Relaxed structures: Nb8Au

In Nb8Au, every Au atom was replaced by Cu or Ag. Each began in the structure of Nb8Au, and the atoms and the lattice relaxed within its symmetry.

Nb8Au (I4/mmm), relaxed in r2SCAN+SOC (our DFT code):
{"group": "I4/mmm", "cell": {"a": 9.731, "c": 3.404}, "sites": [["Au", "2a", 0, 0, 0], ["Nb", "8h", 0.1687, 0.1687, 0.5], ["Nb", "8i", 0, 0.3315, 0]]}

Nb8Au (I4/mmm), relaxed in LDA (SIESTA):
{"group": "I4/mmm", "cell": {"a": 9.614, "c": 3.345}, "sites": [["Au", "2a", 0, 0, 0], ["Nb", "8h", 0.1687, 0.1687, 0.5], ["Nb", "8i", 0, 0.3318, 0]]}

Nb8Ag (I4/mmm), relaxed in r2SCAN+SOC (our DFT code):
{"group": "I4/mmm", "cell": {"a": 9.769, "c": 3.393}, "sites": [["Ag", "2a", 0, 0, 0], ["Nb", "8h", 0.1697, 0.1697, 0.5], ["Nb", "8i", 0, 0.3319, 0]]}

Nb8Ag (I4/mmm), relaxed in LDA (SIESTA):
{"group": "I4/mmm", "cell": {"a": 9.634, "c": 3.335}, "sites": [["Ag", "2a", 0, 0, 0], ["Nb", "8h", 0.1692, 0.1692, 0.5], ["Nb", "8i", 0, 0.3318, 0]]}
